Relaxed point defects in SeS3P2Br2Zn8 (P1)

Each is one defect in a periodic cell, named by the atoms that it adds and removes. Nearby atoms may have rearranged, and its site needn't be the most stable one. Unless it was free, the lattice is the bulk crystal's, which may come from another functional.

One interstitial P atom (Br8P9S12Se4Zn32, charge +2, atomic moments summing to 0.6 μB), loosely relaxed in r2SCAN:
65
Lattice="7.9221 6.7919 -6.461 7.9231 -6.7879 6.4666 7.9186 -6.8001 -6.4738" pbc="T T T"
Br 13.798 -2.3 -9.706
S 17.894 -2.349 -9.561
Zn 15.967 -1.125 -9.137
Zn 15.551 -5.748 -7.464
Zn 10.038 -1.92 -7.482
Zn 12.168 0.957 -7.453
Zn 10.075 4.74 -7.486
Zn 18.165 -2.213 -7.274
Zn 13.65 -2.358 -6.968
Br 9.893 -4.385 -6.799
Se 15.879 -1.295 -6.567
S 13.801 -4.582 -6.48
Br 17.841 -4.592 -6.456
Se 7.962 -1.154 -6.497
P 11.881 -1.062 -6.486
Br 9.905 2.314 -6.476
P 8.978 -6.737 -5.083
Zn 11.266 -7.625 -4.365
Zn 5.902 -4.792 -4.305
Zn 19.558 -7.693 -4.233
Zn 13.907 -4.862 -4.18
Zn 11.641 -0.922 -4.233
Zn 5.986 1.922 -4.195
Zn 8.118 -0.969 -4.083
Zn 16.036 -7.753 -4.04
Zn 16.065 -1.073 -3.95
Zn 17.757 -4.549 -3.794
Zn 9.795 2.238 -3.767
P 7.895 -5.752 -3.534
Zn 9.864 -4.461 -3.373
Br 13.872 -9.069 -3.251
S 17.869 -8.991 -3.315
S 11.858 -5.615 -3.264
S 19.819 -5.576 -3.291
Br 5.973 -2.37 -3.265
S 17.899 -2.268 -3.314
S 11.848 1.2 -3.28
P 15.831 -5.629 -3.249
Br 13.867 -2.258 -3.229
S 9.925 -2.196 -3.244
P 7.884 1.131 -3.246
Zn 12.184 -5.907 -0.981
Zn 15.67 -5.712 -0.984
Zn 9.983 -1.869 -0.953
Zn 12.13 0.977 -0.994
Zn 4.136 0.966 -0.943
Zn 13.83 -9.063 -0.627
Zn 5.858 -2.265 -0.566
Zn 13.575 -2.386 -0.535
S 13.878 -11.336 -0.154
Br 9.932 -4.498 -0.162
Se 15.815 -1.073 -0.22
S 5.901 -4.514 -0.058
P 3.971 -1.127 -0.061
P 11.99 -7.911 0.038
S 13.861 -4.567 -0.036
Se 7.909 -1.149 0.009
P 11.867 -1.048 -0.014
Zn 7.795 -5.719 0.334
Zn 11.713 -7.737 2.28
Zn 5.843 -4.638 2.311
Zn 9.917 -4.457 2.742
P 7.913 -5.606 2.898
S 11.885 -5.6 3.191
Zn 7.697 -5.585 5.211

One interstitial P atom (Br8P9S12Se4Zn32, charge -2, atomic moments summing to 0.6 μB), loosely relaxed in r2SCAN:
65
Lattice="7.9221 6.7919 -6.461 7.9231 -6.7879 6.4666 7.9186 -6.8001 -6.4738" pbc="T T T"
Zn 16.394 -0.789 -10.617
S 11.952 1.207 -9.757
S 17.875 -2.331 -9.688
Br 13.763 -2.176 -9.657
Zn 12.063 -5.849 -7.357
Zn 17.915 -2.101 -7.38
Zn 10.006 -2.03 -7.383
Zn 12.132 0.922 -7.421
Zn 9.894 4.826 -7.348
Zn 13.679 -2.339 -6.946
S 13.815 -4.594 -6.488
Br 17.796 -4.595 -6.472
Br 9.932 -4.503 -6.52
Se 15.835 -1.214 -6.49
Br 9.918 2.231 -6.475
P 11.845 -1.102 -6.435
Se 7.861 5.552 -6.37
Zn 11.741 -8.069 -4.272
Zn 19.626 -7.732 -4.219
Zn 6.112 -4.908 -4.199
Zn 5.896 2.188 -4.152
Zn 13.866 -4.793 -4.113
Zn 11.579 -1.156 -4.14
Zn 16.278 -0.823 -4.113
Zn 7.846 -0.712 -4.145
Zn 16.052 -7.675 -3.995
Zn 17.825 -4.476 -3.776
Zn 9.851 2.22 -3.767
Zn 9.957 -4.231 -3.559
P 12.127 -3.502 -3.377
P 15.865 -5.529 -3.265
S 11.879 1.157 -3.31
P 7.802 1.357 -3.26
Br 13.933 -9.235 -3.209
S 17.871 -8.918 -3.249
P 8.095 -5.537 -3.236
Br 5.881 -2.311 -3.229
S 17.892 -2.223 -3.203
S 9.504 -1.858 -3.177
S 3.967 1.211 -3.239
S 12.132 -6.213 -3.09
Br 14.204 -1.403 -2.911
Zn 12.742 -2.912 -1.221
Zn 12.283 0.785 -1.055
Zn 7.791 -5.75 -0.982
Zn 15.584 -5.703 -1.017
Zn 7.621 1.064 -1.009
Zn 9.832 -1.645 -0.941
Zn 12.293 -6.161 -0.843
Zn 5.762 -2.393 -0.587
Zn 13.733 -9.237 -0.516
S 13.932 -11.486 -0.061
Se 15.775 -7.966 -0.065
P 3.928 -1.18 -0.065
S 5.96 -4.621 -0.034
S 13.794 -4.605 -0.009
Br 9.943 -4.541 -0.009
P 11.827 -1.175 -0.012
P 11.856 -8.134 0.126
Se 7.745 -1.132 0.082
Zn 6.053 -4.925 2.309
Zn 11.692 -7.752 2.361
Zn 9.953 -4.357 2.615
P 8.1 -5.497 3.174
Zn 7.82 -5.888 5.426

One interstitial Zn atom (Br8P8S12Se4Zn33, charge +2), relaxed in r2SCAN:
65
Lattice="7.9221 6.7919 -6.461 7.9231 -6.7879 6.4666 7.9186 -6.8001 -6.4738" pbc="T T T"
Zn 16.101 -0.974 -10.494
Br 13.811 -2.287 -9.674
S 17.879 -2.238 -9.698
S 11.884 1.166 -9.695
Zn 10.051 -1.484 -7.848
Zn 20.01 -5.82 -7.397
Zn 15.644 -5.724 -7.429
Zn 17.95 -2.015 -7.389
Zn 12.025 1 -7.362
Zn 10.021 4.814 -7.407
Zn 13.754 -2.376 -7.059
S 13.853 -4.588 -6.455
Br 17.844 -4.55 -6.455
Se 7.97 -1.234 -6.456
Br 9.921 2.248 -6.455
Br 9.927 -4.713 -6.372
Se 15.83 -1.254 -6.444
P 11.873 -1.164 -6.434
Se 7.929 5.562 -6.435
Zn 10.043 -2.445 -5.54
Zn 19.67 -7.703 -4.295
Zn 11.676 -7.771 -4.196
Zn 16.017 -7.731 -4.118
Zn 5.993 -4.816 -4.14
Zn 13.936 -4.823 -4.137
Zn 11.806 -0.873 -4.058
Zn 5.99 1.984 -4.137
Zn 16.115 -0.954 -4.039
Zn 8.067 -0.936 -3.903
Zn 17.786 -4.502 -3.761
Zn 9.858 2.306 -3.737
S 17.881 -9.001 -3.451
Zn 9.882 -4.681 -3.48
Br 13.872 -9.078 -3.216
P 7.881 -5.673 -3.19
S 11.941 -5.647 -3.208
P 15.87 -5.639 -3.23
Br 5.947 -2.296 -3.231
S 9.965 -2.261 -3.229
Br 13.823 -2.276 -3.248
S 17.882 -2.237 -3.237
S 3.984 1.176 -3.235
P 7.93 1.208 -3.222
S 11.904 1.257 -3.239
Zn 15.655 -5.68 -0.962
Zn 12.182 -5.896 -0.903
Zn 7.649 -5.832 -0.935
Zn 4.308 0.87 -0.947
Zn 9.993 -2.097 -0.687
Zn 13.726 -9.167 -0.567
Zn 5.783 -2.389 -0.529
Zn 13.775 -2.345 -0.527
P 11.926 -1.12 -0.076
S 13.838 -11.387 0.009
P 11.906 -7.943 0.013
S 5.894 -4.632 0.013
Br 9.917 -4.564 0.015
S 13.869 -4.585 0.009
P 3.97 -1.151 0.014
Se 7.867 -1.206 -0.043
Zn 11.669 -7.747 2.269
Zn 6.034 -4.786 2.337
Zn 9.877 -4.552 2.789
P 7.935 -5.641 3.253
Zn 7.61 -5.824 5.495

Br in place of one Zn atom (Br9P8S12Se4Zn31, charge +1), loosely relaxed in r2SCAN:
64
Lattice="7.9221 6.7919 -6.461 7.9231 -6.7879 6.4666 7.9186 -6.8001 -6.4738" pbc="T T T"
Zn 16.11 -0.944 -10.358
Br 13.833 -2.287 -9.664
S 17.882 -2.268 -9.677
S 11.883 1.233 -9.683
Zn 12.1 -5.834 -7.376
Zn 15.612 -5.757 -7.435
Zn 20.025 -5.747 -7.438
Zn 17.914 -2.058 -7.373
Zn 10.008 -2.005 -7.38
Zn 12.106 0.982 -7.371
Zn 10.091 4.702 -7.435
Zn 13.734 -2.308 -6.967
S 13.845 -4.58 -6.492
Se 15.851 -1.188 -6.468
P 11.873 -1.093 -6.502
Br 9.874 2.285 -6.45
Br 17.857 -4.583 -6.448
Br 9.93 -4.486 -6.448
Se 7.922 -1.223 -6.434
Se 8.203 5.826 -6.362
Zn 11.66 -7.775 -4.185
Zn 13.91 -4.787 -4.16
Zn 11.721 -0.973 -4.233
Zn 5.993 -4.807 -4.131
Zn 5.968 1.862 -4.087
Zn 16.072 -7.767 -4.012
Zn 19.589 -7.732 -3.995
Zn 8.193 -0.978 -4.019
Zn 16.02 -0.998 -4.026
Zn 9.855 -4.518 -3.739
Zn 17.744 -4.534 -3.713
Zn 9.849 2.27 -3.737
Br 13.843 -2.295 -3.472
S 11.87 -5.628 -3.271
S 11.886 1.173 -3.253
Br 13.832 -9.083 -3.204
S 17.848 -9.052 -3.218
P 7.916 -5.595 -3.196
P 15.817 -5.647 -3.231
Br 5.918 -2.273 -3.211
S 17.842 -2.26 -3.244
S 9.999 -2.243 -3.24
P 7.941 1.137 -3.219
Zn 15.669 -12.404 -1.009
Zn 12.02 -5.968 -0.991
Zn 15.573 -5.8 -0.976
Zn 9.991 -2.097 -0.954
Zn 7.672 -5.738 -0.938
Zn 13.742 -9.113 -0.52
Zn 5.833 -2.311 -0.533
Br 13.693 -2.12 -0.159
S 13.85 -11.374 0.005
P 11.854 -7.983 0.034
S 5.911 -4.549 0.013
Br 9.936 -4.507 0.005
Se 7.955 -1.186 0.026
P 3.966 -1.105 0.02
S 13.732 -4.853 0.066
P 11.741 -0.983 0.14
Zn 11.633 -7.756 2.294
Zn 5.992 -4.808 2.325
Zn 9.847 -4.519 2.732
P 7.92 -5.643 3.205
S 11.85 -5.628 3.254

Br in place of one Zn atom (Br9P8S12Se4Zn31, charge -1), relaxed in r2SCAN:
64
Lattice="7.9221 6.7919 -6.461 7.9231 -6.7879 6.4666 7.9186 -6.8001 -6.4738" pbc="T T T"
Zn 15.861 -1.192 -10.468
Br 13.683 -2.422 -9.662
S 17.844 -2.202 -9.717
Zn 15.612 -5.741 -7.461
Zn 12.043 -5.788 -7.415
Zn 10.04 -2.01 -7.428
Zn 17.954 -1.974 -7.413
Zn 12.12 0.991 -7.389
Zn 10.01 4.79 -7.355
Zn 13.727 -2.301 -6.932
Br 9.946 -4.451 -6.672
S 13.85 -4.56 -6.51
Br 17.863 -4.502 -6.474
Se 7.948 -1.143 -6.479
P 11.883 -1.066 -6.469
Se 15.856 -1.236 -6.413
Br 9.925 2.305 -6.441
Se 7.909 5.634 -6.434
Zn 19.543 -7.745 -4.227
Zn 11.64 -7.63 -4.217
Zn 14.132 -4.834 -4.232
Zn 5.897 -4.707 -4.23
Zn 11.583 -0.872 -4.202
Zn 5.962 1.947 -4.164
Zn 8.316 -0.868 -4.059
Zn 16.108 -7.747 -4.044
Zn 16.062 -0.997 -3.989
Zn 17.862 -4.479 -3.754
Zn 9.842 2.329 -3.701
Br 9.539 -5.466 -3.443
S 17.866 -9.052 -3.282
S 19.815 -5.615 -3.253
S 9.971 -2.18 -3.292
Br 13.926 -9.101 -3.211
S 12.343 -5.716 -3.206
P 15.996 -5.62 -3.24
Br 5.92 -2.285 -3.216
Br 13.881 -2.267 -3.212
S 17.883 -2.23 -3.206
P 7.908 1.207 -3.247
S 11.881 1.258 -3.229
P 7.384 -5.959 -3.066
Zn 10.026 -1.897 -1.06
Zn 15.709 -12.485 -0.972
Zn 12.313 -5.919 -0.965
Zn 15.656 -5.701 -0.988
Zn 12.145 0.969 -0.93
Zn 7.579 -5.761 -0.773
Zn 13.775 -9.058 -0.551
Zn 13.737 -2.281 -0.568
Zn 5.818 -2.233 -0.508
S 13.881 -11.321 -0.05
P 11.893 -7.914 0.018
Br 9.811 -4.526 -0.02
S 13.897 -4.526 0.002
Se 7.939 -1.154 0.001
P 3.943 -1.061 -0.004
P 11.88 -1.093 -0.011
S 5.848 -4.481 0.067
Zn 11.672 -7.762 2.281
Zn 5.993 -4.774 2.377
Zn 9.823 -4.528 2.62
P 7.919 -5.654 3.221
S 11.865 -5.62 3.175

Br in place of one Zn atom (Br9P8S12Se4Zn31, charge -3), loosely relaxed in r2SCAN:
64
Lattice="7.9221 6.7919 -6.461 7.9231 -6.7879 6.4666 7.9186 -6.8001 -6.4738" pbc="T T T"
Zn 15.919 -0.894 -10.419
S 17.793 -2.12 -9.683
Br 13.522 -2.542 -9.619
P 14.888 0.682 -9.139
Zn 12.983 0.66 -7.783
Zn 10.144 -1.624 -7.552
Zn 15.676 -5.707 -7.459
Zn 17.918 -2.006 -7.369
Br 10.537 -4.078 -7.258
Zn 9.974 4.717 -7.284
Zn 13.697 -2.34 -6.871
Br 17.844 -4.531 -6.48
Se 7.986 -1.18 -6.451
P 11.989 -0.889 -6.459
S 13.931 -4.606 -6.427
Br 9.906 2.25 -6.419
Se 15.887 -1.201 -6.313
Br 9.184 -5.593 -4.994
Zn 19.532 -7.663 -4.292
Zn 11.27 -7.307 -4.309
Zn 11.576 -0.805 -4.203
Zn 5.987 1.957 -4.158
Zn 16.021 -7.675 -4.098
Zn 13.828 -4.885 -4.091
Zn 5.859 -4.767 -4.129
Zn 8.328 -0.869 -4.023
Zn 16.12 -0.938 -3.918
Zn 9.836 2.42 -3.794
Zn 17.654 -4.471 -3.716
S 17.807 -8.893 -3.359
S 19.604 -5.551 -3.329
S 9.992 -2.226 -3.336
Br 13.93 -9.056 -3.174
P 15.777 -5.601 -3.206
Br 5.95 -2.286 -3.177
Br 13.829 -2.236 -3.236
S 17.884 -2.246 -3.154
P 7.95 1.233 -3.247
S 11.878 1.327 -3.214
S 11.904 -5.503 -3.111
Zn 10.026 -1.941 -1.092
Zn 4.333 0.907 -1.017
Zn 12.2 -6.008 -0.946
Zn 15.654 -5.727 -0.929
Zn 12.158 0.979 -0.935
Zn 15.709 -12.736 -0.68
Zn 7.945 -5.594 -0.714
Zn 13.839 -9.142 -0.573
Zn 13.613 -2.438 -0.62
Zn 5.805 -2.296 -0.303
P 11.87 -1.1 -0.065
S 13.88 -11.383 0.036
P 11.926 -8.046 0.003
S 13.819 -4.648 0
Br 10.011 -4.488 0.04
P 3.921 -1.078 0.027
Se 7.937 -1.141 -0.042
Se 15.694 -1.489 0.093
S 6.079 -4.479 0.235
Zn 11.728 -7.898 2.265
Zn 6.096 -4.766 2.518
S 11.947 -5.769 3.119
Zn 9.919 -4.481 3.141
P 7.974 -5.669 3.486

Br in place of one Zn atom (Br9P8S12Se4Zn31, charge -2, atomic moments summing to 0.6 μB), relaxed in r2SCAN:
64
Lattice="7.9221 6.7919 -6.461 7.9231 -6.7879 6.4666 7.9186 -6.8001 -6.4738" pbc="T T T"
Zn 15.833 -1.106 -10.418
S 17.79 -2.144 -9.689
Br 13.595 -2.523 -9.641
P 15.003 0.708 -9.292
Zn 12.796 0.82 -7.685
Zn 15.694 -5.728 -7.453
Zn 10.161 -1.727 -7.523
Zn 17.956 -1.998 -7.377
Zn 9.998 4.724 -7.295
Br 10.353 -4.219 -7.123
Zn 13.765 -2.353 -6.862
Br 17.852 -4.512 -6.464
Se 8.006 -1.182 -6.465
P 12.023 -0.947 -6.484
S 13.933 -4.611 -6.446
Br 9.907 2.27 -6.422
Se 7.831 5.414 -6.389
Se 15.907 -1.202 -6.328
Br 9.015 -5.394 -4.65
Zn 19.559 -7.708 -4.291
Zn 11.337 -7.372 -4.256
Zn 11.615 -0.81 -4.221
Zn 5.997 1.92 -4.179
Zn 16.061 -7.719 -4.076
Zn 13.878 -4.915 -4.113
Zn 5.779 -4.746 -4.146
Zn 8.363 -0.867 -4.044
Zn 16.094 -0.944 -3.911
Zn 9.848 2.387 -3.794
Zn 17.666 -4.46 -3.714
S 17.855 -8.954 -3.338
S 19.622 -5.587 -3.287
S 10.026 -2.207 -3.345
Br 13.931 -9.062 -3.193
P 15.819 -5.632 -3.21
S 11.945 -5.513 -3.152
Br 5.936 -2.322 -3.171
Br 13.861 -2.253 -3.228
S 17.88 -2.238 -3.161
P 7.952 1.217 -3.245
S 11.891 1.318 -3.23
Zn 10.048 -1.958 -1.098
Zn 12.186 -5.949 -0.962
Zn 4.309 0.936 -0.999
Zn 15.657 -5.729 -0.935
Zn 12.136 0.979 -0.942
Zn 15.656 -12.64 -0.699
Zn 7.876 -5.655 -0.733
Zn 13.83 -9.096 -0.574
Zn 13.674 -2.392 -0.606
Zn 5.809 -2.238 -0.363
P 11.887 -1.101 -0.065
S 13.834 -11.344 0.03
P 11.932 -7.985 0.007
S 13.839 -4.614 -0.009
Br 9.955 -4.509 -0.047
Se 7.962 -1.159 -0.03
P 3.913 -1.056 0.042
S 6.05 -4.454 0.158
Zn 11.718 -7.876 2.271
Zn 6.072 -4.754 2.463
S 11.941 -5.741 3.139
Zn 9.905 -4.517 3.138
P 7.937 -5.657 3.448

S in place of one Zn atom (Br8P8S13Se4Zn31, charge +2), relaxed in r2SCAN:
64
Lattice="7.9221 6.7919 -6.461 7.9231 -6.7879 6.4666 7.9186 -6.8001 -6.4738" pbc="T T T"
Zn 16.085 -0.995 -10.308
S 17.913 -2.26 -9.693
Br 13.843 -2.274 -9.642
Zn 9.962 -1.987 -7.427
Zn 18.011 -1.959 -7.401
Zn 12.136 0.945 -7.427
Zn 9.997 4.699 -7.43
Zn 13.74 -2.319 -6.844
S 13.845 -4.612 -6.526
Br 17.939 -4.621 -6.475
Br 9.849 -4.538 -6.472
Se 15.894 -1.201 -6.519
P 11.839 -1.113 -6.531
Br 9.892 2.269 -6.457
Se 7.837 5.538 -6.335
Zn 11.641 -0.947 -4.271
Zn 11.681 -7.742 -4.199
Zn 5.986 -4.814 -4.157
Zn 13.909 -4.8 -4.207
Zn 16.097 -0.992 -4.092
Zn 19.65 -7.819 -4.02
Zn 16.061 -7.729 -4.024
Zn 8.148 -0.979 -4.012
Zn 5.96 2.036 -3.933
Zn 9.855 -4.499 -3.782
Zn 17.765 -4.534 -3.773
Br 13.851 -2.266 -3.672
Zn 9.874 2.266 -3.71
S 17.836 -9.045 -3.267
P 7.926 -5.607 -3.259
S 11.88 -5.584 -3.277
S 19.808 -5.619 -3.285
S 17.88 -2.258 -3.264
Br 13.84 -9.085 -3.24
P 15.813 -5.602 -3.242
Br 5.923 -2.286 -3.206
S 9.968 -2.231 -3.235
S 11.888 1.143 -3.234
P 7.938 1.156 -3.249
Zn 15.599 -12.501 -0.99
Zn 7.655 -5.76 -0.999
Zn 12.008 -5.807 -0.99
Zn 15.694 -5.719 -0.98
Zn 7.718 1.025 -0.98
Zn 10.031 -2.139 -0.937
Zn 4.157 0.948 -0.913
Zn 12.17 0.925 -0.946
Zn 13.74 -9.099 -0.586
S 13.679 -2.343 -0.566
Zn 5.806 -2.3 -0.515
S 13.83 -11.365 -0.015
Se 15.808 -7.942 0.018
P 11.947 -7.84 0.028
S 5.913 -4.564 -0.01
Br 9.91 -4.527 -0.006
Se 7.987 -1.196 0.014
P 3.897 -1.115 0.002
S 13.726 -4.358 0.12
P 12.001 -1.239 0.108
Zn 11.691 -7.744 2.304
Zn 5.991 -4.856 2.309
Zn 9.817 -4.524 2.775
P 7.913 -5.685 3.225
S 11.85 -5.596 3.245

S in place of one Zn atom (Br8P8S13Se4Zn31, charge +1, atomic moments summing to 0.7 μB), loosely relaxed in r2SCAN:
64
Lattice="7.9221 6.7919 -6.461 7.9231 -6.7879 6.4666 7.9186 -6.8001 -6.4738" pbc="T T T"
Zn 16.162 -0.931 -10.438
Br 13.861 -2.27 -9.688
S 17.918 -2.26 -9.695
Zn 15.632 -5.759 -7.454
Zn 12.102 -5.845 -7.376
Zn 9.955 -1.979 -7.402
Zn 17.981 -2.017 -7.397
Zn 12.109 0.972 -7.429
Zn 10.066 4.763 -7.416
Zn 13.73 -2.303 -6.9
S 13.854 -4.585 -6.513
Br 17.931 -4.647 -6.466
Br 9.899 -4.482 -6.464
Se 15.883 -1.214 -6.505
P 11.842 -1.091 -6.535
Br 9.868 2.275 -6.462
Se 8.059 5.686 -6.383
Zn 11.668 -0.948 -4.27
Zn 11.687 -7.749 -4.205
Zn 5.991 -4.826 -4.162
Zn 13.903 -4.77 -4.187
Zn 16.086 -0.983 -4.071
Zn 19.644 -7.813 -4.044
Zn 16.061 -7.723 -3.999
Zn 8.151 -0.975 -4.019
Zn 5.947 2.023 -3.969
Zn 9.84 -4.496 -3.771
Zn 17.756 -4.518 -3.748
Zn 9.864 2.272 -3.729
Br 13.856 -2.249 -3.629
S 11.871 -5.587 -3.283
S 19.8 -5.611 -3.285
S 17.883 -2.245 -3.253
Br 13.848 -9.09 -3.228
S 17.835 -9.038 -3.242
P 7.918 -5.604 -3.226
P 15.803 -5.594 -3.223
Br 5.928 -2.285 -3.222
S 9.971 -2.225 -3.249
S 11.884 1.142 -3.222
P 7.928 1.159 -3.249
Zn 15.649 -12.512 -0.992
Zn 11.981 -5.862 -0.999
Zn 7.665 -5.771 -0.969
Zn 15.603 -5.693 -0.957
Zn 9.992 -2.109 -0.95
Zn 12.2 0.836 -0.936
Zn 13.736 -9.13 -0.572
S 13.593 -2.429 -0.497
Zn 5.859 -2.313 -0.53
S 13.839 -11.395 -0.022
P 11.914 -7.897 0.013
Se 15.791 -7.931 0.018
S 5.908 -4.57 -0.009
Br 9.882 -4.534 -0.004
Se 7.975 -1.178 0.03
P 3.991 -1.118 0.004
S 13.628 -4.483 0.118
P 11.913 -1.299 0.109
Zn 11.676 -7.745 2.283
Zn 5.983 -4.852 2.309
Zn 9.823 -4.514 2.762
P 7.914 -5.66 3.213
S 11.843 -5.608 3.254

Se in place of one Zn atom (Br8P8S12Se5Zn31, charge +2), relaxed in r2SCAN:
64
Lattice="7.9221 6.7919 -6.461 7.9231 -6.7879 6.4666 7.9186 -6.8001 -6.4738" pbc="T T T"
Zn 16.087 -0.979 -10.276
Br 13.844 -2.285 -9.675
S 17.909 -2.262 -9.689
Zn 9.971 -1.995 -7.437
Zn 17.991 -1.993 -7.391
Zn 12.124 0.961 -7.421
Zn 10.03 4.708 -7.419
Zn 13.735 -2.313 -6.884
S 13.845 -4.602 -6.525
Br 17.917 -4.611 -6.466
Br 9.868 -4.533 -6.466
Se 15.884 -1.199 -6.514
P 11.839 -1.106 -6.541
Br 9.875 2.271 -6.467
Se 7.896 -1.18 -6.449
Se 7.898 5.594 -6.323
Zn 11.605 -0.929 -4.284
Zn 11.684 -7.749 -4.19
Zn 5.987 -4.809 -4.154
Zn 13.909 -4.81 -4.21
Zn 16.115 -0.966 -4.096
Zn 19.658 -7.79 -4.015
Zn 16.068 -7.727 -4.016
Zn 8.146 -0.989 -4.014
Zn 5.965 1.976 -3.937
Zn 9.86 -4.503 -3.766
Zn 17.752 -4.533 -3.757
Br 13.835 -2.239 -3.729
Zn 9.861 2.276 -3.733
S 17.853 -9.044 -3.277
S 11.886 -5.59 -3.268
S 19.807 -5.596 -3.277
S 17.867 -2.258 -3.25
Br 13.843 -9.083 -3.23
P 7.923 -5.593 -3.244
P 15.806 -5.605 -3.224
Br 5.92 -2.289 -3.207
S 9.966 -2.236 -3.233
P 7.95 1.141 -3.234
S 11.878 1.154 -3.236
Zn 15.621 -12.462 -0.994
Zn 12.019 -5.841 -0.98
Zn 7.668 -5.749 -0.986
Zn 15.632 -5.745 -0.961
Zn 7.712 1.017 -0.97
Zn 10.019 -2.122 -0.935
Zn 4.165 0.946 -0.91
Zn 12.15 0.958 -0.943
Se 13.743 -2.336 -0.67
Zn 13.74 -9.102 -0.57
Zn 5.81 -2.303 -0.515
S 13.834 -11.365 -0.014
P 11.924 -7.874 0.033
S 5.914 -4.564 -0.01
Br 9.922 -4.524 -0.003
Se 7.975 -1.2 0.024
P 3.919 -1.113 0.013
S 13.744 -4.518 0.134
P 11.956 -1.191 0.102
Zn 11.683 -7.758 2.307
Zn 5.982 -4.839 2.307
Zn 9.826 -4.521 2.752
P 7.911 -5.665 3.218
S 11.845 -5.612 3.249

Se in place of one Zn atom (Br8P8S12Se5Zn31, charge +1, atomic moments summing to 0.7 μB), loosely relaxed in r2SCAN:
64
Lattice="7.9221 6.7919 -6.461 7.9231 -6.7879 6.4666 7.9186 -6.8001 -6.4738" pbc="T T T"
Zn 16.105 -0.943 -10.363
Br 13.856 -2.291 -9.691
S 17.889 -2.263 -9.7
Zn 17.95 -2.05 -7.398
Zn 9.983 -2 -7.43
Zn 12.112 0.979 -7.417
Zn 10.048 4.736 -7.416
Zn 13.731 -2.306 -6.897
S 13.85 -4.593 -6.513
Br 17.887 -4.611 -6.461
Br 9.909 -4.491 -6.46
Se 15.872 -1.19 -6.51
P 11.843 -1.088 -6.536
Br 9.855 2.282 -6.463
Se 7.904 -1.205 -6.448
Se 8.04 5.76 -6.358
Zn 11.653 -0.942 -4.269
Zn 11.665 -7.762 -4.209
Zn 5.988 -4.81 -4.156
Zn 13.91 -4.805 -4.187
Zn 16.062 -0.978 -4.074
Zn 19.651 -7.779 -4.042
Zn 16.084 -7.74 -4.023
Zn 8.163 -0.979 -4.02
Zn 5.954 1.939 -4.026
Zn 9.852 -4.504 -3.754
Zn 17.748 -4.525 -3.74
Zn 9.851 2.273 -3.736
Br 13.836 -2.27 -3.645
S 17.861 -9.048 -3.266
S 11.873 -5.612 -3.279
S 19.802 -5.586 -3.266
Br 13.84 -9.077 -3.227
P 7.914 -5.588 -3.217
P 15.812 -5.625 -3.221
Br 5.917 -2.276 -3.225
S 9.981 -2.231 -3.235
S 17.844 -2.25 -3.245
P 7.933 1.145 -3.233
S 11.884 1.164 -3.243
Zn 15.65 -12.429 -1.009
Zn 11.99 -5.915 -0.993
Zn 15.577 -5.768 -0.956
Zn 7.673 -5.733 -0.959
Zn 7.708 1.025 -0.97
Zn 10.038 -2.093 -0.935
Zn 4.181 0.944 -0.904
Zn 12.152 0.952 -0.947
Zn 13.734 -9.103 -0.562
Zn 5.846 -2.303 -0.534
Se 13.78 -2.309 -0.473
S 13.841 -11.363 -0.018
P 11.873 -7.941 0.017
S 5.906 -4.554 -0.005
Br 9.914 -4.517 -0.007
Se 7.982 -1.199 0.018
P 3.965 -1.127 0
S 13.701 -4.709 0.097
P 11.916 -1.144 0.106
Zn 11.648 -7.759 2.284
Zn 5.985 -4.822 2.309
Zn 9.841 -4.52 2.73
P 7.918 -5.646 3.201
S 11.844 -5.627 3.253

P in place of one Br atom (Br7P9S12Se4Zn32, charge -2), relaxed in r2SCAN:
64
Lattice="7.9221 6.7919 -6.461 7.9231 -6.7879 6.4666 7.9186 -6.8001 -6.4738" pbc="T T T"
Zn 16.084 -0.963 -10.525
Br 13.84 -2.287 -9.705
S 17.868 -2.245 -9.705
S 11.888 1.182 -9.7
Zn 15.601 -5.733 -7.429
Zn 10.03 -2.005 -7.394
Zn 17.9 -1.996 -7.385
Zn 12.115 0.923 -7.371
Zn 9.982 4.833 -7.388
Zn 13.731 -2.311 -6.971
S 13.849 -4.572 -6.457
Br 9.922 -4.529 -6.459
Br 17.834 -4.524 -6.465
Br 9.904 2.276 -6.46
Se 15.831 -1.185 -6.434
P 11.868 -1.12 -6.431
Zn 11.659 -7.719 -4.202
Zn 19.594 -7.747 -4.213
Zn 5.987 -4.82 -4.158
Zn 6.007 1.977 -4.175
Zn 11.999 -1.174 -4.097
Zn 16.103 -7.742 -4.046
Zn 13.944 -4.44 -4.012
Zn 8.228 -0.952 -4.049
Zn 15.737 -1.143 -3.867
Zn 9.862 -4.517 -3.67
Zn 17.755 -4.503 -3.676
Zn 9.877 2.264 -3.734
S 11.89 -5.612 -3.252
P 15.816 -5.636 -3.268
S 11.881 1.168 -3.254
Br 13.839 -9.075 -3.218
S 17.876 -9.039 -3.244
P 7.912 -5.641 -3.236
Br 5.91 -2.285 -3.219
P 13.831 -2.278 -3.247
S 9.962 -2.239 -3.245
S 17.836 -2.223 -3.224
P 7.93 1.157 -3.231
Zn 7.684 -5.781 -0.967
Zn 15.573 -5.746 -1.005
Zn 13.701 -2.321 -0.954
Zn 12.146 -5.852 -0.945
Zn 10.044 -1.976 -0.943
Zn 12.117 0.902 -0.95
Zn 4.231 0.953 -0.911
Zn 13.73 -9.114 -0.507
Zn 5.815 -2.317 -0.515
S 13.839 -11.375 -0.017
Se 15.838 -7.984 0
P 11.867 -7.911 -0.001
S 5.924 -4.573 0.007
Br 9.912 -4.525 0.01
S 13.837 -4.549 -0.008
Se 7.923 -1.191 0.002
P 11.928 -1.151 0.01
Se 15.802 -1.21 0.025
P 3.957 -1.116 0.002
Zn 11.585 -7.733 2.263
Zn 6.002 -4.869 2.353
Zn 9.848 -4.523 2.733
P 7.953 -5.683 3.219
S 11.898 -5.602 3.219
Zn 7.701 -5.78 5.487
